Relaxed structures: Pmc21 ScAlN2(100) [wurtzite (11-20)] on I-42m NiSi3P4(101)

2 cells of ScAlN2(100) on 2 of NiSi3P4(101), with [001] along [010]; the film is strained by +4.5% and −2.4% in the plane and −0.6% along its normal. The learned potential PET-MAD placed the film on the substrate, for up to three pairs of terminations. DFT then relaxed up to 6 Å on each side of the interface, with the rest of the substrate held and the rest of the film rigid, and the same atoms of each slab alone.

The interface (24 Al, 48 N, 10 Ni, 40 P, 24 Sc and 30 Si atoms), relaxed in r2SCAN+rVV10:
176
Lattice="5.1548 0 0 0 11.5518 0 0 0 56" pbc="T T F"
P 4.007 3.006 6.801
P 1.18 8.99 7.444
Si 3.491 1.061 7.683
Si 5.088 10.73 8.052
Si 3.25 4.284 8.429
P 3.872 6.43 8.427
P 1.369 0.876 8.645
Ni 4.861 2.52 9.002
Ni 2.445 8.211 8.953
P 1.252 4.012 9.611
P 3.741 9.817 9.683
Si 5.124 5.872 10.142
Si 2.506 0.054 10.39
P 1.36 7.601 10.734
P 3.886 1.807 10.841
Si 2.541 3.534 11.417
Si 5.121 9.257 11.396
P 3.938 5.212 12.049
P 1.273 10.946 12.139
Si 0 1.188 12.59
Si 2.577 6.964 12.59
P 1.245 2.997 13.177
P 3.823 8.773 13.177
Ni 0 4.651 13.743
Ni 2.577 10.427 13.743
P 3.823 0.529 14.31
P 1.245 6.305 14.31
Si 2.577 2.338 14.896
Si 0 8.114 14.896
P 3.91 4.108 15.405
P 1.332 9.884 15.405
Si 0 0.025 16.05
Si 2.577 5.801 16.05
P 1.332 1.718 16.694
P 3.91 7.494 16.694
Si 0 3.488 17.203
Si 2.577 9.264 17.203
P 1.245 5.297 17.79
P 3.823 11.073 17.79
Ni 2.577 1.175 18.356
Ni 0 6.951 18.356
P 3.823 2.829 18.923
P 1.245 8.605 18.923
Si 2.577 4.638 19.509
Si 0 10.414 19.509
P 1.332 0.633 20.018
P 3.91 6.409 20.018
Si 0 2.325 20.663
Si 2.577 8.101 20.663
P 1.332 4.019 21.307
P 3.91 9.794 21.307
Si 2.577 0.013 21.816
Si 0 5.788 21.816
P 3.823 1.821 22.403
P 1.245 7.597 22.403
Ni 2.577 3.476 22.969
Ni 0 9.252 22.969
P 3.823 5.13 23.536
P 1.245 10.906 23.536
Si 0 1.163 24.123
Si 2.577 6.939 24.123
P 1.301 2.927 24.598
P 3.943 8.704 24.659
Si 5.095 4.582 25.312
Si 2.574 10.421 25.268
P 3.892 0.555 25.928
P 1.388 6.266 25.976
Si 2.411 2.209 26.429
Si 0.104 8.079 26.46
P 3.692 4.015 26.981
P 1.242 9.988 27.044
Ni 2.689 5.844 27.746
Ni 4.863 11.358 27.765
P 3.859 7.7 28.148
P 1.258 1.462 28.205
Si 3.188 9.856 28.248
Si 5.032 3.183 28.624
P 1.053 5.021 28.98
Si 4.209 5.859 29.462
P 4.276 10.867 29.901
Sc 1.548 0.394 30.939
Sc 4.398 8.38 31.026
N 3.707 0.367 31.134
Sc 4.255 2.443 31.134
Sc 1.686 6.216 31.126
N 3.871 6.213 31.106
N 1.175 8.106 31.405
N 1.057 2.2 31.554
N 3.596 3.572 32.71
N 1.059 5.147 32.748
N 3.644 9.312 32.714
N 1.05 10.917 32.676
Al 1.714 3.389 32.829
Al 4.349 5.288 32.779
Al 1.757 9.18 32.796
Al 4.331 11.041 32.811
Sc 1.675 0.507 34.322
N 3.855 0.47 34.37
Sc 4.288 2.55 34.4
N 3.861 6.239 34.37
Sc 1.699 6.286 34.374
Sc 4.3 8.313 34.399
N 1.272 2.571 34.501
N 1.289 8.353 34.472
Al 1.787 3.515 36.043
N 3.673 3.621 36.044
N 1.096 5.268 36.043
Al 4.365 5.374 36.044
Al 1.787 9.291 36.043
N 3.673 9.397 36.044
N 1.096 11.043 36.043
Al 4.365 11.149 36.044
Sc 1.731 0.536 37.696
N 3.889 0.501 37.695
N 1.31 2.612 37.695
Sc 4.306 2.576 37.696
Sc 1.731 6.312 37.696
N 3.889 6.277 37.695
N 1.31 8.388 37.695
Sc 4.306 8.352 37.696
Al 1.787 3.515 39.346
N 3.673 3.621 39.348
N 1.096 5.268 39.346
Al 4.365 5.374 39.347
Al 1.787 9.291 39.346
N 3.673 9.397 39.348
N 1.096 11.043 39.346
Al 4.365 11.149 39.347
Sc 1.731 0.536 40.999
N 3.889 0.501 40.999
N 1.31 2.612 40.998
Sc 4.306 2.576 40.999
Sc 1.731 6.312 40.999
N 3.889 6.277 40.999
N 1.31 8.388 40.998
Sc 4.306 8.352 40.999
Al 1.787 3.515 42.65
N 1.096 5.268 42.65
Al 1.787 9.291 42.65
N 1.096 11.043 42.65
N 3.673 3.621 42.651
Al 4.365 5.374 42.651
N 3.673 9.397 42.651
Al 4.365 11.149 42.651
Sc 1.731 0.536 44.302
N 3.889 0.501 44.302
N 1.31 2.612 44.302
Sc 4.306 2.576 44.302
Sc 1.731 6.312 44.302
N 3.889 6.277 44.302
N 1.31 8.388 44.302
Sc 4.306 8.352 44.302
Al 1.784 3.526 45.915
Al 4.362 5.362 45.916
Al 1.784 9.302 45.915
Al 4.362 11.138 45.916
N 3.672 3.614 45.968
N 1.094 5.275 45.968
N 3.672 9.39 45.968
N 1.094 11.051 45.968
N 3.856 0.482 47.559
Sc 1.715 0.575 47.647
Sc 4.292 2.539 47.649
N 1.278 2.634 47.559
N 3.856 6.258 47.559
Sc 1.715 6.351 47.647
Sc 4.292 8.315 47.649
N 1.278 8.409 47.559
Al 1.866 3.732 48.938
Al 4.442 5.159 48.937
Al 1.866 9.508 48.938
Al 4.442 10.935 48.937
N 3.62 3.599 49.236
N 1.043 5.291 49.236
N 3.62 9.375 49.236
N 1.043 11.067 49.236

The strained slab of Pmc21 ScAlN2(100) [wurtzite (11-20)] alone (24 Al, 48 N and 24 Sc atoms), relaxed in r2SCAN+rVV10:
96
Lattice="5.1548 0 0 0 11.5518 0 0 0 32" pbc="T T F"
Sc 1.684 0.529 6.939
Sc 4.261 2.531 6.939
Sc 1.683 6.304 6.939
Sc 4.261 8.306 6.939
N 3.739 0.592 7.093
N 1.162 2.469 7.091
N 3.739 6.367 7.092
N 1.161 8.243 7.091
N 3.632 3.604 8.547
N 1.054 5.23 8.547
N 3.631 9.38 8.547
N 1.054 11.007 8.546
Al 1.733 3.462 8.6
Al 4.31 5.373 8.601
Al 1.732 9.237 8.6
Al 4.31 11.149 8.6
Sc 1.696 0.509 10.225
Sc 4.274 2.548 10.225
Sc 1.696 6.286 10.225
Sc 4.273 8.324 10.225
N 3.852 0.471 10.265
N 1.274 2.586 10.264
N 3.852 6.247 10.266
N 1.274 8.362 10.264
Al 1.774 3.487 11.887
N 3.66 3.593 11.889
N 1.082 5.239 11.887
Al 4.351 5.345 11.889
Al 1.774 9.262 11.887
N 3.66 9.369 11.889
N 1.082 11.015 11.887
Al 4.351 11.121 11.889
Sc 1.717 0.508 13.54
N 3.875 0.472 13.54
Sc 4.292 2.548 13.54
N 1.296 2.583 13.54
N 3.875 6.248 13.54
Sc 1.717 6.284 13.54
Sc 4.292 8.323 13.54
N 1.296 8.359 13.54
Al 1.774 3.487 15.191
N 3.66 3.593 15.192
N 1.082 5.239 15.191
Al 4.351 5.345 15.192
Al 1.774 9.262 15.191
N 3.66 9.369 15.192
N 1.082 11.015 15.191
Al 4.351 11.121 15.192
Sc 1.717 0.508 16.843
N 3.875 0.472 16.843
Sc 4.292 2.548 16.843
N 1.296 2.583 16.843
N 3.875 6.248 16.843
Sc 1.717 6.284 16.843
Sc 4.292 8.323 16.843
N 1.296 8.359 16.843
Al 1.774 3.487 18.494
N 3.66 3.593 18.495
N 1.082 5.239 18.494
Al 4.351 5.345 18.495
Al 1.774 9.262 18.494
N 3.66 9.369 18.495
N 1.082 11.015 18.494
Al 4.351 11.121 18.495
Sc 1.717 0.508 20.146
N 3.875 0.472 20.146
Sc 4.292 2.548 20.146
N 1.296 2.583 20.146
N 3.875 6.248 20.146
Sc 1.717 6.284 20.146
Sc 4.292 8.323 20.146
N 1.296 8.359 20.146
Al 1.771 3.498 21.76
N 3.658 3.585 21.812
N 1.081 5.246 21.812
Al 4.348 5.334 21.76
Al 1.771 9.274 21.76
N 3.658 9.361 21.812
N 1.081 11.022 21.812
Al 4.348 11.11 21.76
N 3.842 0.454 23.403
N 1.264 2.605 23.403
N 3.842 6.229 23.403
N 1.264 8.381 23.403
Sc 1.701 0.547 23.492
Sc 4.278 2.511 23.493
Sc 1.701 6.323 23.492
Sc 4.278 8.287 23.493
Al 1.852 3.704 24.782
Al 4.429 5.13 24.782
Al 1.852 9.48 24.782
Al 4.429 10.906 24.782
N 3.606 3.571 25.081
N 1.029 5.263 25.08
N 3.606 9.347 25.081
N 1.029 11.039 25.08

The interface (24 Al, 48 N, 10 Ni, 40 P, 24 Sc and 30 Si atoms), relaxed in r2SCAN+rVV10:
176
Lattice="5.1548 0 0 0 11.5518 0 0 0 56" pbc="T T F"
P 4.007 3.006 7.035
P 1.18 8.99 7.679
Si 3.491 1.061 7.918
Si 5.088 10.73 8.286
Si 3.25 4.284 8.664
P 3.872 6.43 8.662
P 1.369 0.876 8.879
Ni 4.861 2.52 9.237
Ni 2.445 8.211 9.188
P 1.252 4.012 9.846
P 3.741 9.817 9.918
Si 5.124 5.872 10.377
Si 2.506 0.054 10.625
P 1.36 7.601 10.969
P 3.886 1.807 11.075
Si 5.121 9.257 11.631
Si 2.541 3.534 11.651
P 3.938 5.212 12.283
P 1.273 10.946 12.374
Si 0 1.188 12.824
Si 2.577 6.964 12.824
P 1.245 2.997 13.411
P 3.823 8.773 13.411
Ni 0 4.651 13.978
Ni 2.577 10.427 13.978
P 3.823 0.529 14.544
P 1.245 6.305 14.544
Si 2.577 2.338 15.131
Si 0 8.114 15.131
P 3.91 4.108 15.64
P 1.332 9.884 15.64
Si 0 0.025 16.284
Si 2.577 5.801 16.284
P 1.332 1.718 16.929
P 3.91 7.494 16.929
Si 0 3.488 17.438
Si 2.577 9.264 17.438
P 1.245 5.297 18.024
P 3.823 11.073 18.024
Ni 2.577 1.175 18.591
Ni 0 6.951 18.591
P 3.823 2.829 19.157
P 1.245 8.605 19.157
Si 2.577 4.638 19.744
Si 0 10.414 19.744
P 1.332 0.633 20.253
P 3.91 6.409 20.253
Si 0 2.325 20.897
Si 2.577 8.101 20.897
P 1.332 4.019 21.542
P 3.91 9.794 21.542
Si 2.577 0.013 22.051
Si 0 5.788 22.051
P 3.823 1.821 22.637
P 1.245 7.597 22.637
Ni 2.577 3.476 23.204
Ni 0 9.252 23.204
P 3.823 5.13 23.771
P 1.245 10.906 23.771
Si 0 1.163 24.357
Si 2.577 6.939 24.357
P 3.888 8.732 24.846
P 1.311 2.936 24.853
Si 5.136 4.62 25.545
Si 2.555 10.418 25.562
P 3.944 0.565 26.154
P 1.326 6.33 26.166
Si 2.561 2.287 26.622
Si 5.115 8.118 26.642
P 3.803 4.024 27.278
P 1.162 9.974 27.314
Ni 0.041 0.287 27.878
Ni 2.503 5.676 27.869
P 3.79 7.426 28.314
P 1.736 1.496 28.528
Si 5.041 2.705 28.791
Si 2.617 9.547 29.072
P 1.237 4.656 29.21
P 3.991 11.146 29.574
Si 0.295 6.865 29.837
N 4.433 2.548 30.479
N 1.793 9.388 30.639
Al 2.595 2.199 30.666
N 1.839 3.984 30.766
Al 5.101 9.623 30.95
Al 2.445 7.652 31.026
N 4.341 7.872 31.013
Al 5.122 4.151 31.072
Sc 5.089 1.137 32.183
Sc 2.599 10.703 32.208
N 2.139 1.256 32.293
Sc 2.526 4.884 32.524
N 4.787 10.633 32.538
Sc 5.129 6.879 32.612
N 4.633 4.836 32.676
N 2.122 6.901 32.709
N 4.55 2.093 33.985
N 2.024 9.685 34.018
Al 2.643 2.028 34.055
N 1.943 3.771 34.13
Al 0.123 9.763 34.135
Al 0.06 3.853 34.186
Al 2.674 7.926 34.193
N 4.559 8.023 34.181
Sc 0.026 1.135 35.763
N 2.184 1.171 35.763
N 4.763 4.836 35.763
Sc 2.605 4.872 35.763
Sc 0.026 6.911 35.763
N 2.184 6.947 35.763
Sc 2.605 10.647 35.763
N 4.763 10.612 35.763
Al 2.662 2.074 37.414
N 4.548 2.18 37.415
N 1.971 3.827 37.414
Al 0.085 3.933 37.415
Al 2.662 7.85 37.414
N 4.548 7.956 37.415
N 1.971 9.603 37.414
Al 0.085 9.709 37.415
Sc 0.026 1.135 39.066
N 2.184 1.171 39.066
N 4.763 4.836 39.066
Sc 2.605 4.872 39.066
Sc 0.026 6.911 39.066
N 2.184 6.947 39.066
Sc 2.605 10.647 39.066
N 4.763 10.612 39.066
Al 2.662 2.074 40.717
N 4.548 2.18 40.718
N 1.971 3.827 40.717
Al 0.085 3.933 40.718
Al 2.662 7.85 40.717
N 4.548 7.956 40.718
N 1.971 9.603 40.717
Al 0.085 9.709 40.718
Sc 0.026 1.135 42.37
N 2.184 1.171 42.369
N 4.763 4.836 42.369
Sc 2.605 4.872 42.369
Sc 0.026 6.911 42.37
N 2.184 6.947 42.369
Sc 2.605 10.647 42.369
N 4.763 10.612 42.369
Al 2.662 2.074 44.02
N 4.548 2.18 44.022
N 1.971 3.827 44.02
Al 0.085 3.933 44.021
Al 2.662 7.85 44.02
N 4.548 7.956 44.022
N 1.971 9.603 44.02
Al 0.085 9.709 44.021
N 2.172 1.175 45.645
N 4.75 4.835 45.644
N 2.172 6.951 45.645
N 4.75 10.611 45.644
Sc 0.013 1.139 45.678
Sc 2.592 4.87 45.676
Sc 0.013 6.915 45.678
Sc 2.592 10.645 45.676
Al 2.615 2.047 47.32
Al 0.039 3.965 47.32
Al 2.615 7.823 47.32
Al 0.039 9.741 47.32
N 4.518 2.191 47.369
N 1.942 3.821 47.368
N 4.518 7.967 47.369
N 1.942 9.597 47.368
N 2.064 1.069 48.841
N 4.644 4.946 48.84
N 2.064 6.845 48.841
N 4.644 10.722 48.84
Sc 5.151 1.117 48.989
Sc 2.574 4.899 48.988
Sc 5.151 6.892 48.989
Sc 2.574 10.675 48.988

The strained slab of Pmc21 ScAlN2(100) [wurtzite (11-20)] alone (24 Al, 48 N and 24 Sc atoms), relaxed in r2SCAN+rVV10:
96
Lattice="5.1548 0 0 0 11.5518 0 0 0 32" pbc="T T F"
N 4.492 2.168 6.921
N 1.915 3.853 6.92
N 4.492 7.944 6.921
N 1.915 9.629 6.92
Al 2.735 2.289 7.197
Al 0.157 3.733 7.197
Al 2.735 8.065 7.197
Al 0.157 9.509 7.197
Sc 0.003 1.1 8.505
Sc 2.58 4.921 8.505
Sc 0.003 6.876 8.505
Sc 2.58 10.697 8.505
N 2.147 1.199 8.596
N 4.724 4.822 8.596
N 2.147 6.975 8.596
N 4.724 10.598 8.596
Al 2.661 2.095 10.234
N 4.553 2.176 10.194
N 1.976 3.845 10.194
Al 0.084 3.926 10.234
Al 2.661 7.87 10.234
N 4.553 7.952 10.194
N 1.976 9.621 10.194
Al 0.084 9.702 10.234
Sc 0.02 1.142 11.854
N 2.178 1.178 11.854
N 4.757 4.843 11.854
Sc 2.6 4.878 11.854
Sc 0.02 6.918 11.854
N 2.178 6.954 11.854
N 4.757 10.619 11.854
Sc 2.6 10.654 11.854
Al 2.656 2.081 13.505
N 4.542 2.187 13.506
N 1.965 3.834 13.505
Al 0.079 3.94 13.506
Al 2.656 7.857 13.505
N 4.542 7.963 13.506
N 1.965 9.61 13.505
Al 0.079 9.716 13.506
Sc 0.02 1.142 15.158
N 2.178 1.178 15.157
N 4.757 4.843 15.157
Sc 2.6 4.878 15.157
Sc 0.02 6.918 15.158
N 2.178 6.954 15.157
N 4.757 10.619 15.157
Sc 2.6 10.654 15.157
Al 2.656 2.081 16.808
N 4.542 2.187 16.809
N 1.965 3.834 16.808
Al 0.079 3.94 16.809
Al 2.656 7.857 16.808
N 4.542 7.963 16.809
N 1.965 9.61 16.808
Al 0.079 9.716 16.809
Sc 0.02 1.142 18.461
N 2.178 1.178 18.46
N 4.757 4.843 18.46
Sc 2.6 4.878 18.46
Sc 0.02 6.918 18.461
N 2.178 6.954 18.46
N 4.757 10.619 18.46
Sc 2.6 10.654 18.46
Al 2.656 2.081 20.111
N 4.542 2.187 20.113
N 1.965 3.834 20.111
Al 0.079 3.94 20.112
Al 2.656 7.857 20.111
N 4.542 7.963 20.113
N 1.965 9.61 20.111
Al 0.079 9.716 20.112
N 2.166 1.182 21.736
N 4.745 4.842 21.735
N 2.166 6.958 21.736
N 4.745 10.618 21.735
Sc 0.008 1.146 21.769
Sc 2.586 4.877 21.767
Sc 0.008 6.922 21.769
Sc 2.586 10.652 21.767
Al 2.61 2.054 23.411
Al 0.034 3.972 23.411
Al 2.61 7.83 23.411
Al 0.034 9.748 23.411
N 4.513 2.198 23.46
N 1.936 3.828 23.459
N 4.513 7.974 23.46
N 1.936 9.604 23.459
N 2.059 1.076 24.933
N 4.639 4.953 24.93
N 2.059 6.852 24.933
N 4.639 10.729 24.93
Sc 5.145 1.123 25.08
Sc 2.569 4.906 25.079
Sc 5.145 6.899 25.08
Sc 2.569 10.682 25.079

The interface (24 Al, 48 N, 10 Ni, 40 P, 24 Sc and 30 Si atoms), relaxed in r2SCAN+rVV10:
176
Lattice="5.1548 0 0 0 11.5518 0 0 0 56" pbc="T T F"
P 3.672 7.495 6.925
P 1.087 1.619 7.065
Ni 0.874 10.981 7.45
Si 2.486 9.255 7.671
P 1.221 5.129 8.09
P 3.975 10.911 8.165
Si 0.347 3.069 8.607
Si 5.001 6.967 8.598
Si 2.451 0.96 8.652
P 3.533 2.794 9.491
P 1.315 8.519 9.488
Si 2.5 4.741 9.899
Si 0.067 10.345 9.937
P 1.247 0.608 10.547
P 3.848 6.451 10.495
Ni 0.013 2.383 10.918
Ni 2.605 8.078 11.146
P 1.229 4.031 11.658
P 3.809 9.774 11.653
Si 2.577 0.038 12.228
Si 0 5.814 12.228
P 3.91 1.808 12.737
P 1.332 7.584 12.737
Si 2.577 3.501 13.381
Si 0 9.277 13.381
P 3.91 5.194 14.026
P 1.332 10.97 14.026
Si 0 1.188 14.534
Si 2.577 6.964 14.534
P 1.245 2.997 15.121
P 3.823 8.773 15.121
Ni 0 4.651 15.688
Ni 2.577 10.427 15.688
P 3.823 0.529 16.254
P 1.245 6.305 16.254
Si 2.577 2.338 16.841
Si 0 8.114 16.841
P 3.91 4.108 17.35
P 1.332 9.884 17.35
Si 0 0.025 17.994
Si 2.577 5.801 17.994
P 1.332 1.718 18.639
P 3.91 7.494 18.639
Si 0 3.488 19.148
Si 2.577 9.264 19.148
P 1.245 5.297 19.734
P 3.823 11.073 19.734
Ni 2.577 1.175 20.301
Ni 0 6.951 20.301
P 3.823 2.829 20.867
P 1.245 8.605 20.867
Si 2.577 4.638 21.454
Si 0 10.414 21.454
P 1.332 0.633 21.963
P 3.91 6.409 21.963
Si 0 2.325 22.608
Si 2.577 8.101 22.608
P 1.332 4.019 23.252
P 3.91 9.794 23.252
Si 2.577 0.013 23.761
Si 0 5.788 23.761
P 3.836 1.795 24.35
P 1.24 7.603 24.368
Ni 2.616 3.485 24.844
Ni 5.138 9.244 24.938
P 3.822 5.135 25.464
P 1.287 10.874 25.499
Si 0.006 1.103 26.078
Si 2.61 6.963 26.084
P 1.332 2.906 26.453
P 3.93 8.702 26.661
Si 0.021 4.575 27.187
Si 2.574 10.401 27.323
P 3.951 0.578 27.92
P 1.295 6.324 27.854
Si 2.433 2.24 28.309
Si 5.111 8.13 28.585
P 3.717 4.091 28.784
P 1.286 9.846 29.051
Ni 2.439 5.589 29.493
N 4.48 7.68 30.105
Sc 5.128 5.758 30.736
Sc 2.518 8.112 30.737
Sc 0.146 0.317 30.784
Sc 2.647 2.325 30.999
N 4.69 2.209 31.22
N 1.95 6.197 31.217
N 2.079 0.454 31.309
N 4.533 5.022 32.535
N 2.066 9.109 32.507
N 4.607 10.732 32.497
Al 0.105 3.231 32.644
N 1.968 3.449 32.635
Al 2.729 10.923 32.61
Al 2.658 5.158 32.654
Al 0.265 9.164 32.825
Sc 0.102 0.308 34.184
Sc 2.661 2.303 34.211
Sc 0.114 6.021 34.198
Sc 2.703 8.082 34.219
N 4.86 8.114 34.243
N 2.252 0.204 34.295
N 4.818 2.353 34.303
N 2.259 6.048 34.305
Al 0.199 3.25 35.887
N 2.085 3.356 35.889
N 4.662 5.002 35.887
Al 2.776 5.108 35.888
Al 0.199 9.026 35.887
N 2.085 9.132 35.889
N 4.662 10.778 35.887
Al 2.776 10.884 35.888
N 2.3 0.236 37.539
Sc 0.142 0.271 37.539
Sc 2.718 2.311 37.54
N 4.876 2.347 37.539
Sc 0.142 6.047 37.539
N 2.3 6.012 37.539
Sc 2.718 8.087 37.54
N 4.876 8.123 37.539
Al 0.199 3.25 39.19
N 2.085 3.356 39.192
N 4.662 5.002 39.19
Al 2.776 5.108 39.191
Al 0.199 9.026 39.19
N 2.085 9.132 39.192
N 4.662 10.778 39.19
Al 2.776 10.884 39.191
N 2.3 0.236 40.843
Sc 0.142 0.271 40.843
Sc 2.718 2.311 40.843
N 4.876 2.347 40.842
Sc 0.142 6.047 40.843
N 2.3 6.012 40.843
Sc 2.718 8.087 40.843
N 4.876 8.123 40.842
Al 0.199 3.25 42.494
N 2.085 3.356 42.495
N 4.662 5.002 42.494
Al 2.776 5.108 42.495
Al 0.199 9.026 42.494
N 2.085 9.132 42.495
N 4.662 10.778 42.494
Al 2.776 10.884 42.495
N 2.3 0.236 44.146
Sc 0.142 0.271 44.146
Sc 2.718 2.311 44.146
N 4.876 2.347 44.146
Sc 0.142 6.047 44.146
N 2.3 6.012 44.146
Sc 2.718 8.087 44.146
N 4.876 8.123 44.146
Al 0.196 3.261 45.759
N 2.083 3.349 45.812
N 4.66 5.01 45.812
Al 2.773 5.097 45.76
Al 0.196 9.037 45.759
N 2.083 9.124 45.812
N 4.66 10.786 45.812
Al 2.773 10.873 45.76
N 2.267 0.217 47.403
N 4.845 2.368 47.403
N 2.267 5.993 47.403
N 4.845 8.144 47.403
Sc 0.126 0.31 47.491
Sc 2.703 2.274 47.493
Sc 0.126 6.086 47.491
Sc 2.703 8.05 47.493
Al 0.278 3.467 48.782
Al 2.854 4.894 48.781
Al 0.278 9.243 48.782
Al 2.854 10.669 48.781
N 2.032 3.334 49.08
N 4.609 5.026 49.08
N 2.032 9.11 49.08
N 4.609 10.802 49.08
